Relaxed structures from a DFT study of Si on Al's site at the top of the slip by [001] on (110) in RuAl (Pm-3m)

They can include metastable forms and reference structures, such as a clean host or a free molecule. Learned potentials proposed many of the starting structures, and made any amorphous part.

A guest at one site (Al59Ru60Si, net moment 4.7 μB), relaxed in r2SCAN with the slip held:
120
Lattice="0 8.4377 0 -8.9495 0 0 -1.4916 0 21.4073" pbc="T T T"
Al -7.459 0 1.019
Al -4.476 0 1.019
Al -1.491 0 1.019
Ru -8.949 2.11 1.043
Ru -5.966 2.11 1.043
Ru -2.983 2.109 1.043
Al -7.458 4.219 1.021
Al -4.475 4.219 1.02
Al -1.492 4.219 1.02
Ru -8.949 6.328 1.043
Ru -5.966 6.328 1.043
Ru -2.983 6.329 1.043
Ru -8.948 0 3.125
Ru -5.967 0 3.125
Ru -2.984 0 3.123
Ru -8.95 4.219 3.126
Ru -5.966 4.219 3.125
Ru -2.983 4.219 3.125
Al -7.459 2.11 3.165
Al -4.473 2.11 3.162
Al -1.493 2.109 3.162
Al -7.459 6.328 3.165
Al -4.473 6.328 3.162
Al -1.493 6.328 3.162
Al -7.458 0 5.238
Al -4.477 0 5.229
Al -1.489 0 5.228
Al -7.458 4.219 5.228
Al -4.473 4.219 5.234
Al -1.493 4.219 5.234
Ru -8.954 2.106 5.273
Ru -5.962 2.106 5.272
Ru -2.983 2.109 5.276
Ru -8.954 6.332 5.273
Ru -5.962 6.332 5.272
Ru -2.983 6.329 5.276
Ru -2.982 0 7.336
Ru -8.948 4.219 7.346
Ru -5.966 4.219 7.347
Ru -8.931 0 7.382
Ru -5.983 0 7.382
Al -7.459 2.124 7.361
Al -4.477 2.109 7.397
Al -1.49 2.109 7.398
Ru -2.983 4.219 7.352
Al -7.459 6.314 7.361
Al -4.477 6.329 7.397
Al -1.49 6.328 7.398
Si -7.457 0 9.248
Al -4.442 0 9.318
Al -1.523 0 9.317
Al -7.458 4.219 9.313
Al -4.495 4.219 9.316
Al -1.47 4.219 9.314
Ru -8.905 2.057 9.609
Ru -6.012 2.057 9.607
Ru -2.984 2.123 9.618
Ru -2.984 6.315 9.618
Ru -8.905 6.381 9.609
Ru -6.012 6.381 9.607
Ru -7.459 0 11.605
Ru -4.47 0 11.757
Ru -1.495 0 11.756
Ru -7.458 4.219 11.751
Ru -4.46 4.219 11.756
Ru -1.504 4.219 11.754
Al -8.955 2.112 12.052
Al -5.962 2.112 12.05
Al -2.983 2.106 12.06
Al -8.955 6.326 12.052
Al -5.962 6.326 12.05
Al -2.983 6.331 12.06
Al -8.944 0 13.956
Al -5.972 0 13.955
Al -2.982 0 13.977
Ru -7.458 2.105 14.012
Ru -4.478 2.107 14.023
Ru -1.49 2.107 14.023
Al -8.95 4.219 13.974
Al -5.964 4.219 13.974
Al -2.982 4.219 13.982
Ru -7.458 6.333 14.012
Ru -4.478 6.331 14.023
Ru -1.49 6.331 14.023
Ru -7.458 0 16.084
Ru -4.478 0 16.089
Ru -1.488 0 16.09
Al -8.948 2.11 16.133
Al -5.969 2.11 16.133
Al -2.983 2.108 16.134
Ru -7.458 4.219 16.089
Ru -4.474 4.219 16.094
Ru -1.491 4.219 16.094
Al -8.948 6.328 16.133
Al -5.969 6.328 16.133
Al -2.983 6.329 16.134
Al -8.947 0 18.199
Al -5.968 0 18.199
Al -2.983 0 18.199
Ru -7.458 2.11 18.24
Ru -4.475 2.109 18.24
Ru -1.492 2.109 18.24
Al -8.949 4.219 18.201
Al -5.967 4.219 18.201
Al -2.983 4.219 18.203
Ru -7.458 6.328 18.24
Ru -4.475 6.329 18.24
Ru -1.492 6.329 18.24
Ru -7.458 0 20.32
Ru -4.475 0 20.32
Ru -1.492 0 20.32
Al -8.949 2.109 20.345
Al -5.966 2.11 20.345
Al -2.983 2.109 20.345
Ru -7.459 4.219 20.322
Ru -4.475 4.219 20.321
Ru -1.491 4.219 20.321
Al -8.949 6.328 20.345
Al -5.966 6.328 20.345
Al -2.983 6.328 20.345

A guest at one site (Al59Ru60Si, net moment 4.8 μB), relaxed in r2SCAN with the slip held:
120
Lattice="0 8.4377 0 -8.9495 0 0 -1.4916 0 21.4073" pbc="T T T"
Al -7.458 -0.001 1.021
Al -4.475 0 1.02
Al -1.492 0 1.02
Ru -8.948 2.109 1.046
Ru -5.967 2.109 1.046
Ru -2.983 2.109 1.049
Al -7.458 4.219 1.021
Al -4.475 4.219 1.02
Al -1.492 4.219 1.02
Ru -8.95 6.328 1.045
Ru -5.966 6.328 1.045
Ru -2.983 6.328 1.044
Ru -8.952 0.001 3.124
Ru -5.964 0.001 3.125
Ru -2.983 0.003 3.127
Ru -8.952 4.217 3.124
Ru -5.964 4.218 3.125
Ru -2.983 4.216 3.127
Al -7.458 2.109 3.171
Al -4.485 2.109 3.172
Al -1.482 2.109 3.172
Al -7.458 6.328 3.165
Al -4.473 6.328 3.165
Al -1.493 6.328 3.165
Al -4.48 0.006 5.232
Al -1.485 0.006 5.232
Al -7.458 4.247 5.206
Al -4.48 4.213 5.232
Al -1.485 4.213 5.232
Al -7.458 8.409 5.206
Ru -8.916 2.109 5.314
Ru -6 2.109 5.315
Ru -2.983 2.109 5.265
Ru -8.956 6.328 5.282
Ru -5.96 6.328 5.282
Ru -2.983 6.328 5.276
Ru -8.922 0.047 7.343
Ru -5.992 0.048 7.343
Ru -8.922 4.172 7.343
Ru -5.992 4.171 7.343
Ru -2.982 4.229 7.336
Ru -2.982 8.428 7.336
Si -7.461 2.109 7.381
Al -4.439 2.109 7.39
Al -1.527 2.109 7.39
Al -7.458 6.328 7.387
Al -4.491 6.328 7.39
Al -1.478 6.328 7.391
Al -4.475 0.003 9.301
Al -1.491 0.002 9.3
Al -7.457 4.239 9.322
Al -4.475 4.216 9.301
Al -1.491 4.217 9.3
Al -7.457 8.417 9.322
Ru -8.925 2.109 9.558
Ru -5.992 2.109 9.559
Ru -2.983 2.109 9.617
Ru -8.955 6.328 9.607
Ru -5.961 6.328 9.606
Ru -2.985 6.328 9.608
Ru -4.473 4.221 11.744
Ru -1.492 4.22 11.743
Ru -4.473 8.436 11.744
Ru -1.492 8.436 11.743
Ru -7.458 4.222 11.753
Ru -7.458 8.435 11.753
Al -8.952 2.109 12.029
Al -5.964 2.109 12.03
Al -2.984 2.109 12.055
Al -8.952 6.328 12.053
Al -5.965 6.328 12.053
Al -2.983 6.328 12.053
Al -8.949 0.002 13.973
Al -5.965 0.001 13.973
Al -2.983 0.001 13.973
Ru -7.459 2.109 14.008
Ru -4.479 2.109 14.015
Ru -1.489 2.109 14.015
Al -8.949 4.217 13.973
Al -5.965 4.217 13.973
Al -2.983 4.218 13.973
Ru -7.459 6.328 14.023
Ru -4.475 6.328 14.022
Ru -1.492 6.328 14.022
Ru -7.458 0 16.091
Ru -4.475 0 16.092
Ru -1.492 0.001 16.092
Al -8.947 2.109 16.128
Al -5.968 2.109 16.128
Al -2.984 2.109 16.129
Ru -7.458 4.219 16.091
Ru -4.475 4.218 16.092
Ru -1.492 4.218 16.092
Al -8.95 6.328 16.134
Al -5.966 6.328 16.134
Al -2.983 6.328 16.134
Al -8.949 0 18.202
Al -5.966 0 18.202
Al -2.984 0 18.202
Ru -7.458 2.109 18.239
Ru -4.475 2.109 18.239
Ru -1.492 2.109 18.239
Al -8.949 4.219 18.202
Al -5.966 4.219 18.202
Al -2.984 4.219 18.202
Ru -7.458 6.328 18.241
Ru -4.475 6.328 18.241
Ru -1.491 6.328 18.241
Ru -7.458 0 20.321
Ru -4.475 0.001 20.323
Ru -1.492 0 20.321
Al -8.949 2.109 20.345
Al -5.966 2.109 20.347
Al -2.983 2.109 20.347
Ru -7.458 4.219 20.321
Ru -4.475 4.218 20.323
Ru -1.492 4.219 20.321
Al -8.949 6.328 20.347
Al -5.966 6.328 20.346
Al -2.983 6.328 20.346

A guest at one site (Al59Ru60Si, net moment 4.8 μB), relaxed in r2SCAN with the slip held:
120
Lattice="0 8.4377 0 -8.9495 0 0 -1.4916 0 21.4073" pbc="T T T"
Al -7.458 0 1.032
Al -4.485 0 1.029
Al -1.482 0 1.029
Ru -8.952 2.107 1.042
Ru -5.964 2.107 1.043
Ru -2.983 2.107 1.047
Al -7.458 4.219 1.024
Al -4.475 4.219 1.022
Al -1.492 4.219 1.022
Ru -8.952 6.331 1.042
Ru -5.964 6.331 1.043
Ru -2.983 6.33 1.047
Ru -2.982 0 3.113
Al -7.458 2.134 3.134
Ru -8.955 4.219 3.132
Ru -5.961 4.219 3.132
Ru -2.983 4.219 3.128
Al -7.458 6.303 3.134
Ru -8.918 0 3.171
Ru -5.998 0 3.172
Al -4.481 2.104 3.166
Al -1.485 2.105 3.166
Al -4.481 6.334 3.166
Al -1.485 6.333 3.166
Si -7.459 0 5.22
Al -4.437 0 5.224
Al -1.528 0 5.224
Al -7.458 4.219 5.23
Al -4.492 4.219 5.228
Al -1.474 4.219 5.227
Ru -8.915 2.064 5.268
Ru -6.001 2.064 5.268
Ru -2.983 2.121 5.267
Ru -2.983 6.317 5.267
Ru -8.915 6.373 5.268
Ru -6.001 6.374 5.268
Ru -8.922 0 7.297
Ru -5.992 0 7.296
Ru -2.983 0 7.34
Ru -8.952 4.219 7.334
Ru -5.964 4.219 7.334
Ru -2.982 4.219 7.33
Al -7.459 2.132 7.414
Al -4.479 2.107 7.378
Al -1.489 2.107 7.377
Al -7.459 6.306 7.414
Al -4.479 6.33 7.378
Al -1.489 6.331 7.377
Al -7.457 0 9.295
Al -4.486 0 9.292
Al -1.48 0 9.293
Al -7.458 4.219 9.308
Al -4.467 4.219 9.301
Al -1.498 4.219 9.301
Ru -8.956 2.107 9.607
Ru -5.961 2.108 9.607
Ru -2.983 2.103 9.607
Ru -8.956 6.33 9.607
Ru -5.961 6.33 9.607
Ru -2.983 6.335 9.607
Ru -7.459 0 11.74
Ru -4.474 0 11.739
Ru -1.491 0 11.74
Ru -4.476 4.219 11.745
Ru -1.49 4.219 11.745
Ru -7.456 4.219 11.75
Al -8.95 2.109 12.054
Al -5.967 2.108 12.054
Al -2.984 2.109 12.052
Al -8.95 6.328 12.054
Al -5.967 6.329 12.054
Al -2.984 6.328 12.052
Al -8.949 0 13.972
Al -5.965 0 13.972
Al -2.983 0 13.971
Ru -7.459 2.109 14.022
Ru -4.475 2.109 14.022
Ru -1.493 2.109 14.022
Al -8.949 4.219 13.974
Al -5.965 4.219 13.975
Al -2.983 4.219 13.973
Ru -7.459 6.329 14.022
Ru -4.475 6.329 14.022
Ru -1.493 6.329 14.022
Ru -7.458 0 16.093
Ru -4.475 0 16.094
Ru -1.492 0 16.094
Al -8.95 2.11 16.135
Al -5.966 2.109 16.135
Al -2.983 2.109 16.135
Ru -7.458 4.219 16.094
Ru -4.474 4.219 16.094
Ru -1.492 4.219 16.093
Al -8.95 6.328 16.135
Al -5.966 6.328 16.135
Al -2.983 6.328 16.135
Al -8.949 0 18.204
Al -5.966 0 18.206
Al -2.983 0 18.206
Ru -7.458 2.109 18.242
Ru -4.475 2.109 18.242
Ru -1.492 2.11 18.242
Al -8.949 4.219 18.204
Al -5.966 4.219 18.204
Al -2.983 4.219 18.204
Ru -7.458 6.328 18.242
Ru -4.475 6.329 18.242
Ru -1.492 6.328 18.242
Ru -7.46 0 20.326
Ru -4.475 0 20.329
Ru -1.49 0 20.326
Al -8.949 2.11 20.347
Al -5.965 2.109 20.346
Al -2.984 2.109 20.346
Ru -7.458 4.219 20.323
Ru -4.475 4.219 20.323
Ru -1.492 4.219 20.324
Al -8.949 6.328 20.347
Al -5.965 6.329 20.346
Al -2.984 6.329 20.346

A guest at one site (Al59Ru60Si, net moment 4.8 μB), relaxed in r2SCAN with the slip held:
120
Lattice="0 8.4377 0 -8.9495 0 0 -1.4916 0 21.4073" pbc="T T T"
Al -4.481 0.006 1.025
Al -1.486 0.005 1.025
Ru -2.982 2.109 1.035
Al -7.459 4.247 0.993
Al -4.481 4.213 1.025
Al -1.486 4.214 1.025
Ru -8.955 6.328 1.048
Ru -5.96 6.328 1.049
Ru -2.983 6.328 1.047
Al -7.459 8.41 0.993
Ru -8.915 2.109 1.089
Ru -6 2.109 1.089
Ru -8.915 0.046 3.122
Ru -6.001 0.045 3.122
Ru -8.915 4.173 3.122
Ru -6.001 4.173 3.122
Ru -2.983 4.232 3.121
Ru -2.983 8.425 3.121
Si -7.458 2.109 3.166
Al -4.436 2.109 3.158
Al -1.53 2.109 3.159
Al -7.458 6.328 3.157
Al -4.493 6.328 3.159
Al -1.473 6.328 3.159
Al -4.48 0.005 5.219
Al -1.486 0.005 5.219
Ru -8.918 2.109 5.217
Ru -5.998 2.109 5.217
Al -7.458 4.244 5.25
Al -4.48 4.214 5.219
Al -1.486 4.214 5.219
Al -7.458 8.412 5.25
Ru -2.984 2.109 5.274
Ru -8.955 6.328 5.26
Ru -5.961 6.328 5.259
Ru -2.984 6.328 5.261
Ru -8.95 0.003 7.335
Ru -5.964 0.004 7.335
Ru -2.982 0.002 7.331
Ru -8.95 4.215 7.335
Ru -5.964 4.215 7.335
Ru -2.982 4.216 7.331
Al -7.458 2.109 7.373
Al -4.484 2.109 7.376
Al -1.484 2.109 7.376
Al -7.458 6.328 7.382
Al -4.475 6.328 7.382
Al -1.493 6.328 7.382
Al -7.458 -0.001 9.303
Al -4.471 0.001 9.302
Al -1.494 0.001 9.302
Al -7.458 4.219 9.303
Al -4.471 4.218 9.302
Al -1.494 4.218 9.302
Ru -8.949 2.109 9.609
Ru -5.967 2.109 9.608
Ru -2.983 2.109 9.611
Ru -8.953 6.328 9.61
Ru -5.965 6.328 9.61
Ru -2.984 6.328 9.612
Ru -7.457 0 11.746
Ru -4.474 0 11.746
Ru -1.492 0 11.746
Ru -7.457 4.219 11.746
Ru -4.474 4.219 11.746
Ru -1.492 4.219 11.746
Al -8.95 2.109 12.055
Al -5.966 2.109 12.055
Al -2.984 2.109 12.056
Al -8.95 6.328 12.055
Al -5.967 6.328 12.055
Al -2.983 6.328 12.056
Al -8.949 0 13.973
Al -5.966 0 13.974
Al -2.982 0 13.974
Ru -7.458 2.109 14.025
Ru -4.476 2.109 14.025
Ru -1.493 2.109 14.025
Al -8.949 4.219 13.973
Al -5.966 4.219 13.974
Al -2.982 4.219 13.974
Ru -7.459 6.328 14.024
Ru -4.475 6.328 14.025
Ru -1.492 6.328 14.025
Ru -7.458 0 16.094
Ru -4.475 0.001 16.095
Ru -1.491 0 16.094
Al -8.95 2.109 16.138
Al -5.966 2.109 16.14
Al -2.984 2.109 16.14
Ru -7.458 4.219 16.094
Ru -4.475 4.218 16.095
Ru -1.491 4.219 16.094
Al -8.95 6.328 16.138
Al -5.967 6.328 16.137
Al -2.983 6.328 16.137
Al -8.949 -0.001 18.205
Al -5.965 0 18.204
Al -2.984 0 18.204
Ru -7.459 2.109 18.246
Ru -4.475 2.109 18.249
Ru -1.491 2.109 18.246
Al -8.949 4.22 18.205
Al -5.965 4.219 18.204
Al -2.984 4.219 18.204
Ru -7.457 6.328 18.244
Ru -4.475 6.328 18.243
Ru -1.492 6.328 18.244
Ru -7.455 0.002 20.323
Ru -4.475 0.003 20.326
Ru -1.495 0.002 20.323
Ru -7.455 4.216 20.323
Ru -4.475 4.216 20.326
Ru -1.495 4.217 20.323
Al -8.949 6.328 20.347
Al -5.964 6.328 20.348
Al -2.984 6.328 20.348
Al -8.949 2.109 20.355
Al -5.976 2.109 20.357
Al -2.973 2.109 20.357

A guest at one site (Al59Ru60Si, net moment 4.8 μB), relaxed in r2SCAN with the slip held:
120
Lattice="0 8.4377 0 -8.9495 0 0 -1.4916 0 21.4073" pbc="T T T"
Si -7.458 0 1.013
Al -4.437 0 1.019
Al -1.53 0 1.019
Ru -8.916 2.065 1.04
Ru -6 2.065 1.04
Ru -2.983 2.122 1.041
Al -7.458 4.219 1.02
Al -4.492 4.219 1.017
Al -1.475 4.219 1.017
Ru -2.983 6.316 1.041
Ru -8.916 6.373 1.04
Ru -6 6.373 1.04
Ru -8.914 0 3.072
Ru -6.002 0 3.072
Ru -2.983 0 3.128
Ru -8.956 4.219 3.115
Ru -5.96 4.219 3.115
Ru -2.983 4.219 3.114
Al -7.458 2.138 3.183
Al -4.48 2.103 3.152
Al -1.486 2.103 3.152
Al -7.458 6.3 3.183
Al -4.48 6.334 3.152
Al -1.486 6.334 3.152
Al -7.458 0 5.216
Al -4.484 0 5.214
Al -1.482 0 5.214
Al -7.458 4.219 5.223
Al -4.473 4.219 5.223
Al -1.493 4.219 5.223
Ru -8.953 2.106 5.266
Ru -5.963 2.107 5.265
Ru -2.983 2.107 5.263
Ru -8.953 6.331 5.266
Ru -5.963 6.331 5.265
Ru -2.983 6.331 5.263
Ru -8.949 0 7.332
Ru -5.966 0 7.332
Ru -2.982 0 7.33
Ru -8.949 4.219 7.334
Ru -5.966 4.219 7.335
Ru -2.983 4.219 7.335
Al -7.459 2.109 7.384
Al -4.474 2.11 7.385
Al -1.493 2.11 7.386
Al -7.459 6.328 7.384
Al -4.474 6.328 7.385
Al -1.493 6.328 7.386
Al -7.457 0 9.302
Al -4.474 0 9.301
Al -1.492 0 9.301
Al -7.458 4.219 9.303
Al -4.475 4.219 9.304
Al -1.491 4.219 9.303
Ru -8.95 2.109 9.613
Ru -5.967 2.109 9.612
Ru -2.984 2.109 9.613
Ru -8.95 6.329 9.613
Ru -5.967 6.328 9.612
Ru -2.984 6.329 9.613
Ru -7.458 0 11.747
Ru -4.474 0 11.747
Ru -1.492 0 11.747
Ru -7.458 4.219 11.748
Ru -4.474 4.219 11.748
Ru -1.491 4.219 11.747
Al -8.95 2.109 12.057
Al -5.967 2.109 12.057
Al -2.983 2.109 12.057
Al -8.95 6.328 12.057
Al -5.967 6.329 12.057
Al -2.983 6.328 12.057
Al -8.949 0 13.976
Al -5.966 0 13.978
Al -2.983 0 13.979
Ru -7.459 2.109 14.026
Ru -4.475 2.109 14.026
Ru -1.492 2.109 14.026
Al -8.949 4.219 13.976
Al -5.966 4.219 13.976
Al -2.982 4.219 13.976
Ru -7.459 6.328 14.026
Ru -4.475 6.329 14.026
Ru -1.492 6.328 14.026
Ru -7.459 0 16.099
Ru -4.475 0 16.101
Ru -1.49 0 16.1
Al -8.949 2.11 16.138
Al -5.965 2.109 16.137
Al -2.985 2.109 16.137
Ru -7.458 4.219 16.096
Ru -4.474 4.219 16.096
Ru -1.491 4.219 16.097
Al -8.949 6.328 16.138
Al -5.965 6.328 16.137
Al -2.985 6.329 16.137
Al -8.949 0 18.216
Al -5.975 0 18.214
Al -2.974 0 18.214
Ru -7.455 2.106 18.242
Ru -4.475 2.107 18.247
Ru -1.495 2.106 18.241
Al -8.949 4.219 18.207
Al -5.966 4.219 18.206
Al -2.983 4.219 18.206
Ru -7.455 6.331 18.242
Ru -4.475 6.33 18.247
Ru -1.495 6.331 18.241
Ru -4.475 0 20.315
Al -8.949 2.135 20.319
Ru -7.454 4.219 20.329
Ru -4.475 4.219 20.326
Ru -1.496 4.219 20.329
Al -8.949 6.303 20.319
Ru -7.491 0 20.372
Ru -1.46 0 20.372
Al -5.972 2.104 20.351
Al -2.977 2.104 20.35
Al -5.972 6.333 20.351
Al -2.977 6.333 20.35
